Relaxed structures from a DFT study of Cr on Ru's site at the coherent twin boundary on (10-11) in Ru (P63/mmc)

They can include metastable forms and reference structures, such as a clean host or a free molecule. Learned potentials proposed many of the starting structures, and made any amorphous part.

A guest at one site (CrRu251, net moment 1 μB), relaxed in r2SCAN:
252
Lattice="0 -9.7272 0 9.465 4.8636 0 0 0 37.0777" pbc="T T T"
Ru 2.704 -4.65 0.807
Ru 0.001 -4.65 0.807
Ru 5.408 -4.65 0.807
Ru 8.113 -4.65 0.807
Ru 1.352 0.214 0.805
Ru 4.056 0.214 0.805
Ru 6.761 0.214 0.807
Ru 0 -7.268 1.147
Ru 2.704 -7.267 1.149
Ru 1.352 -2.406 1.147
Ru 4.056 -2.406 1.147
Ru 6.759 -2.405 1.149
Ru 5.409 2.459 1.147
Ru 8.115 2.458 1.149
Ru 1.353 -5.774 2.856
Ru 4.056 -5.774 2.856
Ru 6.76 -5.772 2.854
Ru 0.001 -0.908 2.856
Ru 2.704 -0.909 2.856
Ru 5.407 -0.908 2.856
Ru 8.113 -0.909 2.854
Ru 1.351 -8.398 3.201
Ru 0.001 -3.532 3.201
Ru 2.704 -3.528 3.203
Ru 5.408 -3.532 3.201
Ru 8.114 -3.531 3.201
Ru 4.058 1.329 3.201
Ru 6.759 1.333 3.201
Ru 0.002 -6.908 4.925
Ru 2.704 -6.911 4.933
Ru 5.406 -6.908 4.925
Ru 1.354 -2.047 4.922
Ru 4.054 -2.047 4.922
Ru 6.761 -2.046 4.92
Ru 8.112 2.817 4.92
Ru 0 -9.527 5.239
Ru 6.76 -4.662 5.242
Ru 2.704 0.208 5.247
Ru 5.409 0.2 5.239
Ru 8.114 0.202 5.242
Ru 1.353 -4.668 5.254
Ru 4.055 -4.668 5.254
Ru 1.355 -8.032 6.938
Ru -0.001 -3.173 6.94
Ru 5.409 -3.173 6.94
Ru 8.114 -3.17 6.941
Ru 4.053 1.695 6.938
Ru 6.76 1.693 6.941
Ru 2.704 -3.181 6.957
Ru 0.006 -5.744 7.326
Cr 2.704 -5.729 7.319
Ru 5.403 -5.744 7.326
Ru 1.348 -0.885 7.333
Ru 4.06 -0.885 7.333
Ru 6.762 -0.884 7.33
Ru 8.112 3.98 7.33
Ru 0.002 -9.18 9.213
Ru 1.37 -6.934 9.202
Ru 4.039 -6.934 9.202
Ru 1.361 -4.312 9.219
Ru 4.048 -4.312 9.219
Ru 6.76 -4.32 9.216
Ru 2.704 -2.077 9.217
Ru 5.412 -2.076 9.215
Ru 8.114 -2.079 9.215
Ru 2.704 0.549 9.217
Ru 5.406 0.547 9.213
Ru 8.114 0.543 9.216
Ru 6.76 2.784 9.215
Ru 9.462 2.787 9.215
Ru 0.001 -5.751 11.099
Ru 5.407 -5.751 11.099
Ru 2.704 -5.74 11.096
Ru 1.351 -0.885 11.103
Ru 4.057 -0.885 11.103
Ru 6.761 -0.885 11.103
Ru 8.112 3.979 11.103
Ru 1.354 -8.032 11.487
Ru 0 -3.171 11.49
Ru 2.704 -3.166 11.492
Ru 5.409 -3.171 11.49
Ru 8.114 -3.169 11.492
Ru 4.055 1.695 11.487
Ru 6.76 1.695 11.492
Ru 0 -9.523 13.19
Ru 1.352 -4.66 13.192
Ru 4.056 -4.66 13.192
Ru 6.761 -4.66 13.19
Ru 2.704 0.21 13.186
Ru 5.409 0.204 13.19
Ru 8.113 0.203 13.19
Ru 0 -6.906 13.511
Ru 2.704 -6.904 13.51
Ru 5.408 -6.906 13.511
Ru 1.352 -2.041 13.513
Ru 4.056 -2.041 13.513
Ru 6.76 -2.043 13.511
Ru 8.114 2.82 13.511
Ru 1.352 -8.391 15.232
Ru 0.001 -3.529 15.233
Ru 2.704 -3.529 15.233
Ru 5.408 -3.529 15.233
Ru 8.112 -3.529 15.232
Ru 4.057 1.336 15.232
Ru 6.761 1.335 15.232
Ru 1.352 -5.771 15.579
Ru 4.056 -5.771 15.579
Ru 6.76 -5.771 15.579
Ru 0 -0.907 15.579
Ru 2.704 -0.906 15.578
Ru 5.409 -0.907 15.579
Ru 8.113 -0.907 15.579
Ru 0 -7.266 17.287
Ru 2.704 -7.266 17.287
Ru 1.352 -2.402 17.286
Ru 4.057 -2.402 17.286
Ru 6.761 -2.402 17.286
Ru 5.408 2.461 17.287
Ru 8.113 2.462 17.286
Ru 0 -4.647 17.628
Ru 2.704 -4.647 17.628
Ru 5.409 -4.647 17.628
Ru 8.113 -4.647 17.628
Ru 1.352 0.217 17.628
Ru 4.056 0.217 17.628
Ru 6.761 0.217 17.628
Ru 1.352 -6.137 19.342
Ru 4.057 -6.137 19.342
Ru 6.761 -6.137 19.342
Ru 0 -1.273 19.342
Ru 2.704 -1.273 19.342
Ru 5.408 -1.273 19.342
Ru 8.113 -1.273 19.342
Ru 0 -8.382 19.682
Ru 1.352 -3.518 19.683
Ru 4.056 -3.518 19.683
Ru 6.761 -3.518 19.683
Ru 2.704 1.345 19.683
Ru 5.409 1.345 19.682
Ru 8.113 1.346 19.683
Ru 0 -5.013 21.39
Ru 2.704 -5.013 21.39
Ru 5.408 -5.013 21.39
Ru 8.113 -5.013 21.39
Ru 1.352 -0.149 21.39
Ru 4.057 -0.149 21.39
Ru 6.761 -0.149 21.39
Ru 1.352 -7.255 21.737
Ru 4.056 -7.255 21.737
Ru 0 -2.392 21.737
Ru 2.704 -2.392 21.737
Ru 5.409 -2.392 21.737
Ru 8.113 -2.392 21.737
Ru 6.761 2.472 21.737
Ru 0 -8.741 23.458
Ru 1.352 -3.877 23.458
Ru 4.056 -3.877 23.458
Ru 6.761 -3.878 23.458
Ru 2.704 0.986 23.458
Ru 5.408 0.986 23.458
Ru 8.113 0.986 23.458
Ru 0 -6.124 23.779
Ru 2.704 -6.124 23.779
Ru 5.409 -6.124 23.779
Ru 1.352 -1.26 23.779
Ru 4.056 -1.26 23.779
Ru 6.761 -1.26 23.779
Ru 8.113 3.603 23.779
Ru 1.352 -7.614 25.478
Ru 4.056 -7.614 25.478
Ru 0 -2.751 25.478
Ru 2.704 -2.751 25.479
Ru 5.409 -2.751 25.478
Ru 8.113 -2.751 25.478
Ru 6.761 2.113 25.478
Ru 1.352 -5.036 25.869
Ru 4.056 -5.036 25.869
Ru 6.761 -5.036 25.869
Ru 0 -0.173 25.869
Ru 2.704 -0.172 25.869
Ru 5.409 -0.173 25.869
Ru 8.113 -0.172 25.869
Ru 1.352 -8.706 27.756
Ru 0 -6.466 27.756
Ru 2.704 -6.466 27.756
Ru 5.408 -6.466 27.756
Ru 0 -3.842 27.756
Ru 2.704 -3.842 27.756
Ru 5.409 -3.842 27.756
Ru 8.113 -3.842 27.756
Ru 1.352 -1.602 27.756
Ru 4.056 -1.602 27.756
Ru 6.761 -1.602 27.756
Ru 4.057 1.021 27.756
Ru 6.761 1.021 27.756
Ru 8.113 3.261 27.756
Ru 1.352 -5.037 29.643
Ru 4.056 -5.037 29.643
Ru 6.761 -5.037 29.643
Ru 0 -0.173 29.643
Ru 2.704 -0.173 29.643
Ru 5.409 -0.173 29.643
Ru 8.113 -0.173 29.643
Ru 1.352 -7.615 30.033
Ru 4.056 -7.615 30.033
Ru 0 -2.751 30.033
Ru 2.704 -2.752 30.033
Ru 5.409 -2.751 30.033
Ru 8.113 -2.752 30.033
Ru 6.761 2.112 30.033
Ru 0 -6.125 31.733
Ru 2.704 -6.125 31.733
Ru 5.409 -6.125 31.733
Ru 1.352 -1.262 31.733
Ru 4.056 -1.262 31.733
Ru 6.761 -1.262 31.733
Ru 8.113 3.602 31.733
Ru 0 -8.742 32.054
Ru 1.352 -3.879 32.054
Ru 4.056 -3.879 32.054
Ru 6.761 -3.879 32.054
Ru 2.704 0.985 32.053
Ru 5.409 0.985 32.054
Ru 8.113 0.985 32.054
Ru 1.352 -7.257 33.775
Ru 4.056 -7.257 33.775
Ru 0 -2.393 33.775
Ru 2.704 -2.393 33.775
Ru 5.409 -2.393 33.775
Ru 8.113 -2.393 33.775
Ru 6.761 2.47 33.775
Ru 0 -5.015 34.122
Ru 2.704 -5.015 34.121
Ru 5.409 -5.015 34.122
Ru 8.113 -5.015 34.121
Ru 1.352 -0.151 34.122
Ru 4.056 -0.151 34.122
Ru 6.761 -0.151 34.121
Ru 0 -8.384 35.83
Ru 1.352 -3.521 35.829
Ru 4.056 -3.521 35.829
Ru 6.761 -3.52 35.829
Ru 2.704 1.344 35.829
Ru 5.408 1.343 35.83
Ru 8.113 1.343 35.829
Ru 1.352 -6.14 36.17
Ru 4.056 -6.14 36.17
Ru 6.76 -6.139 36.17
Ru 0 -1.276 36.171
Ru 2.704 -1.276 36.17
Ru 5.408 -1.276 36.171
Ru 8.113 -1.276 36.17

A guest at one site (CrRu251, net moment 1 μB), relaxed in r2SCAN:
252
Lattice="0 -9.7272 0 9.465 4.8636 0 0 0 37.0777" pbc="T T T"
Ru 2.707 -4.647 0.802
Ru 5.409 -4.647 0.804
Ru 8.121 -4.65 0.808
Cr 1.352 0.216 0.805
Ru 4.049 0.214 0.808
Ru 6.76 0.217 0.804
Ru 9.462 0.217 0.802
Ru 0.008 -7.275 1.147
Ru 2.696 -7.275 1.147
Ru 1.352 -2.398 1.138
Ru 4.055 -2.398 1.145
Ru 6.762 -2.403 1.145
Ru 5.408 2.461 1.145
Ru 8.114 2.465 1.145
Ru 1.352 -5.78 2.845
Ru 0 -0.904 2.843
Ru 2.704 -0.904 2.843
Ru 4.055 -5.771 2.854
Ru 6.762 -5.771 2.851
Ru 5.408 -0.908 2.851
Ru 8.114 -0.908 2.854
Ru 1.352 -8.394 3.186
Ru 0.001 -3.529 3.197
Ru 2.703 -3.529 3.197
Ru 5.409 -3.529 3.198
Ru 8.115 -3.532 3.195
Ru 4.054 1.332 3.195
Ru 6.76 1.335 3.198
Ru 2.706 -6.905 4.918
Ru 5.407 -6.908 4.918
Ru 1.352 -2.047 4.916
Ru 4.055 -2.043 4.917
Ru 6.762 -2.044 4.918
Ru 9.464 -2.041 4.918
Ru 8.114 2.82 4.917
Ru 0.001 -9.524 5.238
Ru 1.352 -4.662 5.237
Ru 4.055 -4.663 5.237
Ru 6.761 -4.661 5.239
Ru 2.703 0.203 5.238
Ru 5.408 0.202 5.239
Ru 8.114 0.201 5.237
Ru 1.352 -8.034 6.937
Ru 0 -3.17 6.938
Ru 2.704 -3.17 6.938
Ru 5.407 -3.169 6.935
Ru 8.113 -3.17 6.938
Ru 4.057 1.693 6.938
Ru 6.763 1.694 6.935
Ru 0 -5.748 7.33
Ru 2.704 -5.748 7.33
Ru 5.409 -5.747 7.328
Ru 1.352 -0.884 7.328
Ru 4.056 -0.885 7.328
Ru 6.761 -0.884 7.328
Ru 8.113 3.979 7.328
Ru 0 -9.182 9.215
Ru 1.352 -6.943 9.215
Ru 4.057 -6.943 9.215
Ru 1.352 -4.319 9.216
Ru 4.056 -4.319 9.214
Ru 6.762 -4.32 9.217
Ru 0 -2.079 9.215
Ru 2.704 -2.079 9.215
Ru 5.409 -2.08 9.214
Ru 8.113 -2.079 9.215
Ru 2.704 0.545 9.215
Ru 5.408 0.544 9.217
Ru 8.113 0.545 9.214
Ru 6.76 2.784 9.214
Ru 0 -5.749 11.102
Ru 2.704 -5.749 11.102
Ru 5.409 -5.749 11.102
Ru 1.352 -0.885 11.102
Ru 4.056 -0.885 11.101
Ru 6.76 -0.886 11.102
Ru 8.113 3.979 11.101
Ru 1.352 -8.034 11.493
Ru 0 -3.17 11.493
Ru 2.704 -3.17 11.493
Ru 5.408 -3.171 11.492
Ru 8.113 -3.17 11.493
Ru 4.056 1.693 11.493
Ru 6.761 1.692 11.492
Ru 0 -9.524 13.192
Ru 1.352 -4.661 13.192
Ru 4.056 -4.661 13.192
Ru 6.761 -4.661 13.192
Ru 2.704 0.203 13.192
Ru 5.409 0.203 13.192
Ru 8.113 0.203 13.192
Ru 0 -6.907 13.513
Ru 2.704 -6.907 13.513
Ru 5.409 -6.907 13.513
Ru 1.352 -2.044 13.513
Ru 4.056 -2.044 13.513
Ru 6.761 -2.044 13.513
Ru 8.113 2.82 13.513
Ru 1.352 -8.393 15.234
Ru 0 -3.529 15.234
Ru 2.704 -3.529 15.234
Ru 5.409 -3.53 15.234
Ru 8.113 -3.529 15.234
Ru 4.056 1.334 15.234
Ru 6.761 1.334 15.234
Ru 1.352 -5.772 15.581
Ru 4.056 -5.772 15.58
Ru 6.761 -5.772 15.581
Ru 0 -0.908 15.581
Ru 2.704 -0.908 15.581
Ru 5.409 -0.908 15.581
Ru 8.113 -0.908 15.58
Ru 0 -7.266 17.288
Ru 2.704 -7.266 17.288
Ru 1.352 -2.403 17.288
Ru 4.056 -2.403 17.288
Ru 6.761 -2.403 17.288
Ru 5.409 2.461 17.288
Ru 8.113 2.461 17.288
Ru 0 -4.647 17.629
Ru 2.704 -4.647 17.629
Ru 5.409 -4.647 17.629
Ru 8.113 -4.647 17.629
Ru 1.352 0.216 17.629
Ru 4.056 0.216 17.629
Ru 6.761 0.216 17.629
Ru 1.352 -6.138 19.343
Ru 4.056 -6.138 19.343
Ru 6.761 -6.138 19.343
Ru 0 -1.274 19.343
Ru 2.704 -1.274 19.343
Ru 5.408 -1.274 19.343
Ru 8.113 -1.274 19.343
Ru 0 -8.382 19.684
Ru 1.352 -3.519 19.684
Ru 4.056 -3.519 19.684
Ru 6.761 -3.518 19.684
Ru 2.704 1.345 19.684
Ru 5.409 1.345 19.684
Ru 8.113 1.345 19.684
Ru 0 -5.013 21.391
Ru 2.704 -5.013 21.391
Ru 5.409 -5.013 21.391
Ru 8.113 -5.013 21.391
Ru 1.352 -0.15 21.392
Ru 4.056 -0.15 21.391
Ru 6.761 -0.15 21.391
Ru 1.352 -7.255 21.738
Ru 4.056 -7.256 21.738
Ru 0 -2.392 21.738
Ru 2.704 -2.392 21.738
Ru 5.409 -2.392 21.738
Ru 8.113 -2.392 21.738
Ru 6.761 2.472 21.738
Ru 0 -8.741 23.459
Ru 1.352 -3.878 23.459
Ru 4.056 -3.878 23.459
Ru 6.761 -3.878 23.459
Ru 2.704 0.986 23.459
Ru 5.409 0.986 23.459
Ru 8.113 0.986 23.459
Ru 0 -6.124 23.78
Ru 2.704 -6.124 23.78
Ru 5.409 -6.124 23.78
Ru 1.352 -1.261 23.78
Ru 4.056 -1.261 23.78
Ru 6.761 -1.26 23.78
Ru 8.113 3.603 23.78
Ru 1.352 -7.614 25.479
Ru 4.056 -7.614 25.479
Ru 0 -2.751 25.479
Ru 2.704 -2.751 25.479
Ru 5.409 -2.751 25.479
Ru 8.113 -2.751 25.479
Ru 6.761 2.113 25.479
Ru 1.352 -5.036 25.87
Ru 4.056 -5.036 25.87
Ru 6.76 -5.036 25.87
Ru 0 -0.173 25.87
Ru 2.704 -0.173 25.87
Ru 5.409 -0.172 25.87
Ru 8.113 -0.172 25.87
Ru 1.352 -8.706 27.757
Ru 0 -6.466 27.757
Ru 2.705 -6.466 27.757
Ru 5.408 -6.465 27.757
Ru 0 -3.842 27.757
Ru 2.704 -3.842 27.757
Ru 5.408 -3.842 27.757
Ru 8.113 -3.843 27.757
Ru 1.352 -1.602 27.757
Ru 4.056 -1.602 27.756
Ru 6.761 -1.602 27.757
Ru 4.057 1.021 27.757
Ru 6.761 1.022 27.757
Ru 8.113 3.261 27.756
Ru 1.352 -5.036 29.644
Ru 4.056 -5.036 29.644
Ru 6.761 -5.036 29.643
Ru 0 -0.173 29.643
Ru 2.704 -0.173 29.643
Ru 5.408 -0.172 29.643
Ru 8.113 -0.173 29.644
Ru 1.352 -7.614 30.034
Ru 4.056 -7.615 30.034
Ru 0 -2.75 30.034
Ru 2.705 -2.75 30.034
Ru 5.41 -2.752 30.035
Ru 8.114 -2.752 30.034
Ru 6.76 2.112 30.035
Ru 0 -6.124 31.732
Ru 2.704 -6.124 31.732
Ru 5.407 -6.126 31.735
Ru 1.352 -1.26 31.735
Ru 4.057 -1.262 31.734
Ru 6.762 -1.262 31.735
Ru 8.113 3.602 31.734
Ru 0 -8.742 32.054
Ru 1.352 -3.876 32.056
Ru 4.056 -3.878 32.054
Ru 6.76 -3.879 32.055
Ru 2.704 0.985 32.054
Ru 5.409 0.984 32.055
Ru 8.113 0.985 32.054
Ru 1.352 -7.252 33.778
Ru 4.055 -7.257 33.777
Ru 0.002 -2.394 33.773
Ru 2.703 -2.394 33.773
Ru 5.407 -2.392 33.775
Ru 8.114 -2.394 33.777
Ru 6.762 2.471 33.775
Ru 0.001 -5.013 34.122
Ru 2.704 -5.013 34.122
Ru 5.41 -5.015 34.121
Ru 8.114 -5.014 34.122
Ru 4.056 -0.15 34.122
Ru 6.76 -0.151 34.121
Ru 1.352 -0.149 34.125
Ru 0.007 -8.384 35.831
Ru 1.352 -3.511 35.833
Ru 4.056 -3.521 35.828
Ru 6.762 -3.519 35.828
Ru 2.697 1.343 35.831
Ru 5.407 1.345 35.828
Ru 8.114 1.343 35.828
Ru 1.352 -6.14 36.171
Ru 4.056 -6.136 36.17
Ru 6.761 -6.137 36.17
Ru 0.009 -1.272 36.176
Ru 2.696 -1.272 36.176
Ru 5.408 -1.274 36.17
Ru 8.113 -1.273 36.17
